Relaxed structures: Fd-3m LaRh2(111) on Fm-3m Au(111)

4 cells of LaRh2(111) on 13 of Au(111), with [1-10] along [3-41]; the film is strained by −2.8% and −2.8% in the plane and +2.6% along its normal. The learned potential PET-MAD placed the film on the substrate, for up to three pairs of terminations. DFT then relaxed up to 6 Å on each side of the interface, with the rest of the substrate held and the rest of the film rigid, and the same atoms of each slab alone.

The interface (65 Au, 24 La and 48 Rh atoms), relaxed in r2SCAN+rVV10:
137
Lattice="-2.9074 10.0714 0 -7.2684 -7.5535 0 0 0 38.4" pbc="T T F"
Au -7.267 -5.878 6.921
Au -5.813 -3.36 6.921
Au -7.267 -0.842 6.921
Au -4.359 -0.842 6.921
Au -1.452 -0.842 6.921
Au -8.721 1.676 6.921
Au -5.813 1.676 6.921
Au -2.906 1.676 6.921
Au -7.267 4.194 6.921
Au -4.359 4.194 6.921
Au -1.452 4.194 6.921
Au -5.813 6.711 6.921
Au -2.906 6.711 6.921
Au -5.814 -5.04 9.348
Au -7.268 -2.522 9.348
Au -4.361 -2.522 9.348
Au -8.722 -0.004 9.348
Au -5.814 -0.004 9.348
Au -2.907 -0.004 9.348
Au -7.268 2.514 9.348
Au -4.361 2.514 9.348
Au -1.454 2.514 9.348
Au -5.814 5.032 9.348
Au -2.907 5.032 9.348
Au -4.361 7.549 9.348
Au -2.907 10.067 9.348
Au -7.268 -4.196 11.72
Au -4.361 -4.196 11.72
Au -8.722 -1.679 11.72
Au -5.815 -1.679 11.72
Au -2.907 -1.679 11.72
Au -7.268 0.839 11.72
Au -4.361 0.839 11.72
Au -1.454 0.839 11.72
Au -8.722 3.357 11.72
Au -5.815 3.357 11.72
Au -2.907 3.357 11.72
Au -4.361 5.875 11.72
Au -2.907 8.393 11.72
Au -5.815 -3.302 14.07
Au -7.27 -0.888 14.057
Au -1.325 -0.851 14.073
Au -4.291 -0.798 14.051
Au -8.68 1.68 14.075
Au -5.865 1.712 14.052
Au -2.93 1.666 14.085
Au -1.527 4.126 14.071
Au -4.423 4.185 14.11
Au -7.273 4.323 14.077
Au -2.861 6.665 14.108
Au -5.783 6.797 14.107
Au -7.25 -5.856 14.319
Au -7.734 -2.655 16.477
Au -5.188 -1.648 16.464
Au -2.513 -0.249 16.472
Au -7.562 0.308 16.47
Au -4.679 1.417 16.469
Au -7.174 3.01 16.479
Au -5.676 -4.564 16.596
Au -9.839 2.15 16.625
Au -1.941 2.478 16.639
Au -3.161 4.906 16.564
Au -5.866 5.367 16.589
Au -4.113 7.469 16.567
Au -5.796 0.031 18.626
Rh -6.35 -2.901 18.772
Rh -3.019 0.999 18.785
Rh -8.064 1.942 18.782
Rh -4.358 5.907 18.828
La -7.249 -5.842 18.946
La -3.433 -2.149 18.951
La -8.884 -0.945 18.951
La -5.093 3.187 18.952
Rh -5.43 -3.992 20.931
Rh -7.967 -3.315 20.883
Rh -6.137 -1.444 20.933
Rh -1.814 -0.164 20.88
Rh -4.356 0.49 20.946
Rh -6.912 1.062 20.937
Rh -9.477 1.713 20.931
Rh -2.495 2.377 20.917
Rh -7.631 3.583 20.878
Rh -3.247 4.86 20.993
Rh -5.815 5.474 20.991
Rh -3.998 7.394 20.987
La -7.261 -5.845 22.499
La -3.636 -2.06 22.518
La -8.703 -0.805 22.52
La -5.078 2.957 22.516
Rh -5.815 0.025 23.223
Rh -2.148 3.805 23.21
Rh -7.272 5.035 23.21
Rh -3.643 8.858 23.213
La -6.529 -2.923 23.752
La -2.892 0.877 23.752
La -7.999 2.13 23.753
La -4.354 5.904 23.761
Rh -5.808 -5.425 25.457
Rh -3.991 -3.537 25.458
Rh -2.174 -1.648 25.457
Rh -4.717 -1.02 25.456
Rh -7.262 -0.39 25.457
Rh -0.357 0.24 25.458
Rh -5.445 1.499 25.458
Rh -1.083 2.757 25.456
Rh -3.627 3.387 25.457
Rh -6.171 4.016 25.456
Rh -1.811 5.275 25.458
Rh -2.537 7.793 25.456
La -6.537 -2.907 27.1
La -2.903 0.87 27.1
La -7.991 2.129 27.1
La -4.357 5.905 27.1
Rh -7.263 -5.846 27.764
Rh -3.628 -2.069 27.764
Rh -8.716 -0.81 27.764
Rh -5.082 2.967 27.764
La -5.808 0.029 28.221
La -2.174 3.806 28.221
La -7.262 5.065 28.221
La -3.628 8.841 28.221
Rh -6.883 -4.364 29.968
Rh -5.088 -2.494 29.976
Rh -7.606 -1.876 29.958
Rh -3.249 -0.587 29.968
Rh -8.337 0.672 29.968
Rh -1.454 1.283 29.976
Rh -3.971 1.901 29.958
Rh -6.542 2.542 29.976
Rh -9.059 3.16 29.958
Rh -4.702 4.449 29.968
Rh -2.907 6.319 29.976
Rh -5.425 6.937 29.958
La -5.804 0.039 31.469
La -2.17 3.816 31.469
La -7.258 5.075 31.469
La -3.624 8.851 31.469

The strained slab of Fd-3m LaRh2(111) alone (24 La and 48 Rh atoms), relaxed in r2SCAN+rVV10:
72
Lattice="-2.9074 10.0714 0 -7.2684 -7.5535 0 0 0 25.92" pbc="T T F"
Rh -6.545 -2.919 6.622
Rh -2.907 0.862 6.622
Rh -7.995 2.118 6.622
Rh -4.366 5.901 6.622
La -7.266 -5.832 6.891
La -3.625 -2.064 6.891
La -8.718 -0.799 6.892
La -5.087 2.972 6.892
Rh -5.44 -3.96 8.73
Rh -7.998 -3.325 8.738
Rh -6.172 -1.434 8.738
Rh -1.805 -0.183 8.731
Rh -4.363 0.45 8.736
Rh -6.893 1.076 8.732
Rh -9.451 1.709 8.736
Rh -2.539 2.343 8.74
Rh -7.627 3.602 8.739
Rh -3.26 4.853 8.728
Rh -5.817 5.486 8.738
Rh -3.993 7.379 8.741
La -7.265 -5.846 10.383
La -3.631 -2.068 10.383
La -8.719 -0.81 10.383
La -5.084 2.967 10.383
Rh -5.814 0.023 10.981
Rh -2.181 3.801 10.981
Rh -7.269 5.059 10.981
Rh -3.633 8.836 10.981
La -6.54 -2.912 11.56
La -2.905 0.865 11.56
La -7.993 2.124 11.56
La -4.359 5.901 11.56
Rh -5.813 -5.425 13.251
Rh -3.996 -3.537 13.253
Rh -2.179 -1.649 13.251
Rh -4.722 -1.02 13.25
Rh -7.266 -0.39 13.251
Rh -0.362 0.24 13.253
Rh -5.45 1.499 13.253
Rh -1.088 2.757 13.25
Rh -3.632 3.387 13.251
Rh -6.176 4.016 13.25
Rh -1.816 5.275 13.253
Rh -2.542 7.793 13.25
La -6.542 -2.907 14.894
La -2.908 0.87 14.894
La -7.996 2.129 14.894
La -4.362 5.905 14.894
Rh -7.267 -5.846 15.558
Rh -3.633 -2.069 15.558
Rh -8.721 -0.81 15.558
Rh -5.087 2.967 15.558
La -5.813 0.029 16.015
La -2.179 3.806 16.015
La -7.267 5.065 16.015
La -3.633 8.841 16.015
Rh -6.888 -4.364 17.762
Rh -5.093 -2.494 17.77
Rh -7.61 -1.876 17.752
Rh -3.254 -0.587 17.762
Rh -8.342 0.672 17.762
Rh -1.459 1.283 17.77
Rh -3.976 1.901 17.752
Rh -6.546 2.542 17.77
Rh -9.064 3.16 17.752
Rh -4.707 4.448 17.762
Rh -2.912 6.319 17.77
Rh -5.43 6.936 17.752
La -5.809 0.039 19.264
La -2.175 3.816 19.264
La -7.263 5.074 19.264
La -3.629 8.851 19.264

The interface (65 Au, 24 La and 48 Rh atoms), relaxed in r2SCAN+rVV10:
137
Lattice="-2.9074 10.0714 0 -7.2684 -7.5535 0 0 0 38.4" pbc="T T F"
Au -7.267 -5.878 6.715
Au -5.813 -3.36 6.715
Au -7.267 -0.842 6.715
Au -4.359 -0.842 6.715
Au -1.452 -0.842 6.715
Au -8.721 1.676 6.715
Au -5.813 1.676 6.715
Au -2.906 1.676 6.715
Au -7.267 4.194 6.715
Au -4.359 4.194 6.715
Au -1.452 4.194 6.715
Au -5.813 6.711 6.715
Au -2.906 6.711 6.715
Au -5.814 -5.04 9.143
Au -7.268 -2.522 9.143
Au -4.361 -2.522 9.143
Au -8.722 -0.004 9.143
Au -5.814 -0.004 9.143
Au -2.907 -0.004 9.143
Au -7.268 2.514 9.143
Au -4.361 2.514 9.143
Au -1.454 2.514 9.143
Au -5.814 5.032 9.143
Au -2.907 5.032 9.143
Au -4.361 7.549 9.143
Au -2.907 10.067 9.143
Au -7.268 -4.196 11.514
Au -4.361 -4.196 11.514
Au -8.722 -1.679 11.514
Au -5.815 -1.679 11.514
Au -2.907 -1.679 11.514
Au -7.268 0.839 11.514
Au -4.361 0.839 11.514
Au -1.454 0.839 11.514
Au -8.722 3.357 11.514
Au -5.815 3.357 11.514
Au -2.907 3.357 11.514
Au -4.361 5.875 11.514
Au -2.907 8.393 11.514
Au -5.839 -3.304 13.824
Au -5.83 1.673 13.82
Au -2.85 6.69 13.821
Au -7.234 -5.884 13.885
Au -7.255 -0.814 13.904
Au -4.309 -0.85 13.899
Au -1.455 -0.802 13.867
Au -8.757 1.673 13.908
Au -2.914 1.673 13.909
Au -7.237 4.174 13.894
Au -1.484 4.159 13.887
Au -4.359 4.255 13.877
Au -5.888 6.679 13.861
Au -4.34 7.477 16.006
Au -5.697 -4.877 16.16
Au -7.299 -2.53 16.239
Au -5.687 0.068 16.24
Au -4.467 2.624 16.166
Au -7.316 2.455 16.303
Au -1.324 2.479 16.33
Au -8.743 -0.022 16.423
Au -4.304 -2.411 16.525
Au -2.84 0.077 16.544
Au -2.901 5.014 16.456
Au -2.909 10.024 16.493
Au -5.82 5.087 16.668
La -3.146 2.701 18.846
La -8.329 3.938 18.848
La -4.642 7.871 18.849
La -6.793 -1.041 18.854
Rh -6.436 5.888 20.545
Rh -6.092 -3.554 20.629
Rh -4.261 -1.648 20.593
Rh -2.465 0.238 20.61
Rh -4.986 0.85 20.609
Rh -7.547 1.494 20.628
Rh -0.625 2.138 20.616
Rh -5.707 3.391 20.607
Rh -1.34 4.638 20.585
Rh -3.907 5.268 20.605
Rh -2.071 7.169 20.599
Rh -2.805 9.663 20.593
La -6.796 -1.025 22.235
La -3.162 2.758 22.232
La -8.248 4.016 22.232
La -4.618 7.781 22.222
Rh -4.601 -3.13 22.794
Rh -0.982 0.649 22.805
Rh -6.067 1.919 22.806
Rh -2.434 5.69 22.797
La -7.52 -3.961 23.427
La -3.885 -0.187 23.425
La -8.978 1.074 23.425
La -5.341 4.852 23.416
Rh -6.792 -6.487 25.056
Rh -4.976 -4.599 25.057
Rh -3.158 -2.711 25.056
Rh -5.702 -2.082 25.059
Rh -8.245 -1.452 25.056
Rh -1.341 -0.822 25.057
Rh -6.429 0.437 25.057
Rh -2.068 1.695 25.059
Rh -4.611 2.325 25.056
Rh -7.156 2.954 25.059
Rh -2.795 4.214 25.057
Rh -3.522 6.731 25.059
La -7.519 -3.974 26.739
La -3.885 -0.197 26.739
La -8.973 1.062 26.739
La -5.338 4.838 26.739
Rh -6.791 -1.035 27.315
Rh -3.157 2.742 27.315
Rh -8.245 4.001 27.315
Rh -4.611 7.778 27.315
La -4.611 -3.136 27.986
La -0.977 0.64 27.986
La -6.064 1.899 27.986
La -2.43 5.676 27.986
Rh -6.421 -5.032 29.574
Rh -7.145 -2.498 29.564
Rh -2.787 -1.255 29.574
Rh -5.345 -0.618 29.564
Rh -7.875 0.004 29.574
Rh -3.51 1.279 29.564
Rh -8.598 2.538 29.564
Rh -1.711 3.159 29.564
Rh -4.241 3.781 29.574
Rh -6.798 4.418 29.564
Rh -4.964 6.315 29.564
Rh -3.164 8.195 29.564
La -4.611 -3.136 31.451
La -0.977 0.64 31.451
La -6.065 1.899 31.451
La -2.431 5.676 31.451
Rh -7.521 -3.963 31.657
Rh -3.886 -0.186 31.657
Rh -8.974 1.073 31.657
Rh -5.34 4.85 31.657

The strained slab of Fd-3m LaRh2(111) alone (24 La and 48 Rh atoms), relaxed in r2SCAN+rVV10:
72
Lattice="-2.9074 10.0714 0 -7.2684 -7.5535 0 0 0 25.92" pbc="T T F"
La -7.005 -0.822 6.653
La -3.365 2.96 6.652
La -8.457 4.224 6.653
La -4.821 7.995 6.654
Rh -5.107 0.835 8.059
Rh -1.476 4.609 8.051
Rh -6.563 5.869 8.056
Rh -2.927 9.645 8.059
Rh -7.858 -5.385 8.216
Rh -4.227 -1.607 8.218
Rh -9.318 -0.35 8.22
Rh -5.683 3.428 8.221
Rh -6.183 -3.37 8.267
Rh -2.548 0.405 8.266
Rh -7.636 1.66 8.266
Rh -4.004 5.438 8.268
La -6.809 -1.002 9.911
La -3.168 2.773 9.911
La -8.259 4.032 9.911
La -4.629 7.808 9.913
Rh -4.598 -3.113 10.406
Rh -0.965 0.664 10.406
Rh -6.052 1.923 10.405
Rh -2.417 5.7 10.405
La -7.52 -3.941 11.047
La -3.89 -0.164 11.047
La -8.978 1.094 11.047
La -5.34 4.868 11.047
Rh -6.788 -6.48 12.675
Rh -4.972 -4.592 12.675
Rh -3.154 -2.704 12.675
Rh -5.699 -2.075 12.677
Rh -8.242 -1.445 12.675
Rh -1.338 -0.815 12.675
Rh -6.426 0.444 12.675
Rh -2.064 1.702 12.677
Rh -4.607 2.332 12.675
Rh -7.152 2.961 12.677
Rh -2.791 4.22 12.675
Rh -3.518 6.738 12.677
La -7.515 -3.967 14.357
La -3.881 -0.19 14.357
La -8.969 1.068 14.357
La -5.335 4.845 14.357
Rh -6.787 -1.028 14.933
Rh -3.153 2.749 14.933
Rh -8.241 4.008 14.933
Rh -4.607 7.785 14.933
La -4.607 -3.13 15.604
La -0.973 0.647 15.604
La -6.061 1.906 15.604
La -2.426 5.683 15.604
Rh -6.418 -5.025 17.192
Rh -7.141 -2.491 17.183
Rh -2.783 -1.248 17.192
Rh -5.341 -0.611 17.182
Rh -7.871 0.011 17.192
Rh -3.507 1.286 17.183
Rh -8.595 2.545 17.183
Rh -1.707 3.166 17.182
Rh -4.237 3.787 17.192
Rh -6.795 4.425 17.182
Rh -4.96 6.322 17.183
Rh -3.161 8.202 17.182
La -4.608 -3.13 19.07
La -0.973 0.647 19.07
La -6.061 1.906 19.07
La -2.427 5.683 19.07
Rh -7.517 -3.956 19.275
Rh -3.883 -0.179 19.275
Rh -8.971 1.08 19.275
Rh -5.337 4.857 19.275
